Relaxed structures: amorphous Zr50Hf42La8 oxide

A learned potential made each cell by melting and quenching, and DFT then relaxed it at 0 K.

A cell of the glass, with its volume free (Hf14La4O66Zr16), relaxed in r2SCAN+rVV10:
100
Lattice="10.9931 0 0 0 10.9931 0 0 0 10.9931" pbc="T T T"
O 4.045 4.126 0.142
O 0.102 2.887 0.343
La 7.961 3.359 0.415
La 4.544 8.478 0.382
O 6.532 9.939 0.558
O 3.192 10.498 0.57
Hf 10.917 5.355 0.745
O 9.219 1.328 0.95
O 6.751 7.393 0.965
O 9.138 9.196 1.162
O 2.059 8.106 1.307
Hf 0.064 8.628 1.323
O 3.111 2.125 1.425
O 6.334 2.026 1.53
Zr 4.906 3.31 1.793
O 1.564 4.566 1.823
O 0.702 0.558 2.06
O 9.688 4.225 2.138
O 6.343 4.722 2.112
O 10.431 6.743 2.222
La 7.707 10.883 2.219
Zr 2.652 0.393 2.278
Hf 10.637 2.228 2.349
O 4.187 6.949 2.312
Zr 6.12 6.673 2.676
O 3.896 9.678 2.795
Zr 2.692 8.048 3.204
O 0.781 9.02 3.288
O 9.147 1.692 3.591
O 3.969 3.412 3.594
Zr 9.532 5.648 3.717
O 6.282 8.749 3.661
Zr 2.082 4.433 3.823
O 0.936 2.737 3.86
O 8.844 9.554 3.9
O 7.686 6.541 4.093
O 6.306 0.814 4.171
O 3.335 0.696 4.265
Zr 5.044 10.194 4.534
O 2.274 6.484 4.607
O 8.326 4.163 4.721
O 0.185 5.02 4.689
Hf 7.651 2.218 4.776
O 5.203 6.16 4.794
Hf 10.57 9.414 4.927
O 9.911 7.301 5.123
Hf 7.733 8.43 5.17
O 3.474 8.838 5.174
O 0.436 0.166 5.331
Zr 4.022 2.463 5.471
O 6.041 3.209 5.644
O 2.828 4.043 5.719
Zr 6.777 5.227 5.727
Hf 2.215 10.468 6.014
O 1.067 8.64 6.087
O 6.367 9.61 6.068
La 0.045 2.623 6.156
Zr 0.523 6.496 6.211
Zr 3.807 6.81 6.157
O 4.263 0.178 6.456
O 2.253 1.717 6.511
O 8.525 1.804 6.485
O 9.097 9.556 6.478
O 7.395 6.964 6.683
O 10.619 4.759 7.182
O 5.143 5.484 7.319
O 4.687 8.147 7.394
O 7.759 4.495 7.543
O 2.248 6.365 7.458
Hf 8.848 0.055 7.745
O 4.788 2.595 7.768
Hf 5.372 10.136 7.865
O 2.01 10.588 7.938
O 6.837 0.506 7.971
Zr 7.013 2.6 8.107
O 10.728 7.091 8.094
O 10.543 1.044 8.179
Hf 3.091 1.523 8.31
Hf 6.149 7.069 8.408
Zr 9.236 5.632 8.475
O 2.772 3.427 9.009
Hf 4.541 4.445 9.148
O 4.143 0.035 9.212
Hf 1.372 6.89 9.286
O 7.98 7.04 9.349
O 6.201 8.901 9.266
O 8.498 2.126 9.372
O 8.933 10.333 9.591
O 6.286 3.661 9.688
O 2.659 8.328 9.653
O 4.88 6.342 9.769
O 1.689 1.351 9.938
Hf 2.145 10.234 9.934
Zr 10.384 0.967 10.238
O 9.511 4.906 10.293
O 1.435 5.188 10.294
Zr 7.875 8.764 10.665
O 10.967 7.247 10.79
O 0.329 10.121 10.761
Zr 2.115 3.252 10.961

A cell of the glass, with its volume free (Hf14La4O66Zr16), relaxed in r2SCAN+rVV10:
100
Lattice="10.8157 0 0 0 10.8157 0 0 0 10.8157" pbc="T T T"
O 10.155 0.739 0.06
O 6.279 9.506 0.135
O 1.142 9.693 0.084
Hf 1.849 7.646 0.306
O 8.485 7.524 0.373
O 4.158 0.343 0.573
Zr 9.863 9.458 0.597
O 6.449 1.672 0.712
O 6.647 4.794 0.725
O 4.481 3.427 0.929
O 0.498 4.872 1.23
Hf 4.603 5.41 1.316
O 10.8 7.646 1.423
Zr 9.475 5.958 1.578
Zr 6.853 7.926 1.641
O 8.882 3.675 1.67
La 1.933 0.649 2.014
O 0.281 2.462 2.004
Zr 6.808 3.222 2.031
O 8.404 9.407 2.039
Zr 5.617 0.339 2.094
O 4.995 7.183 2.256
O 2.373 8.25 2.285
O 3.162 5.069 2.688
O 0.04 10.017 2.732
O 7.86 6.488 2.773
Hf 1.331 4.168 2.925
O 6.001 9.345 2.947
O 7.902 1.065 2.978
O 5.66 4.607 3.139
O 3.842 10.589 3.078
O 5.432 2.036 3.289
Hf 9.496 2.485 3.288
O 2.568 2.557 3.285
O 0.051 6.079 3.445
Hf 0.632 8.036 3.401
Zr 4.089 8.633 3.403
Zr 8.972 10.224 3.799
O 7.823 3.471 3.955
Hf 4.075 3.572 4.093
O 10.663 3.682 4.314
O 9.957 8.598 4.7
Zr 6.928 5.23 4.819
O 9.745 1.089 4.861
O 2.147 4.682 4.992
O 1.731 7.492 5.009
O 7.565 9.68 5.166
O 4.381 8.024 5.258
O 8.85 5.792 5.37
La 6.874 1.564 5.485
O 4.773 5.128 5.476
Zr 0.022 5.349 5.552
O 6.728 7.139 5.593
O 2.366 10.381 5.777
O 4.443 2.517 5.869
Zr 3.145 6.286 5.988
Hf 8.623 7.769 5.985
O 6.816 3.827 6.316
O 5.193 10.758 6.27
Hf 5.901 8.915 6.385
O 1.642 2.089 6.638
Hf 3.344 0.88 6.791
Zr 10.34 1.713 6.861
O 10.458 3.891 6.982
O 10.258 7.24 6.996
La 1.308 8.887 7.115
O 1.276 5.721 7.177
O 8.385 1.47 7.27
Hf 5.101 3.909 7.436
O 7.722 8.787 7.474
O 3.25 7.612 7.557
O 3.478 5.09 7.82
O 0.074 10.781 7.811
Zr 1.713 3.753 7.895
O 5.879 5.637 8.317
O 3.536 2.653 8.362
O 5.492 8.56 8.441
O 8.324 6.402 8.631
O 2.83 10.674 8.576
Zr 10.433 6.028 8.715
O 0.236 2.284 8.89
O 5.423 0.745 8.99
Zr 4.304 6.743 9.06
O 5.976 3.284 9.187
Hf 7.435 8.095 9.382
La 7.788 1.01 9.501
O 0.835 4.555 9.523
O 0.614 7.487 9.537
Hf 1.033 0.533 9.575
Hf 7.353 4.799 9.676
O 8.751 9.599 9.748
O 8.595 3.143 9.781
Hf 4.629 9.931 9.791
Zr 4.356 2.167 10.234
O 3.398 8.414 10.172
O 9.409 5.253 10.477
O 5.979 6.929 10.52
O 2.184 1.809 10.661
O 3.225 6.028 10.749
Zr 10.439 3.309 10.782
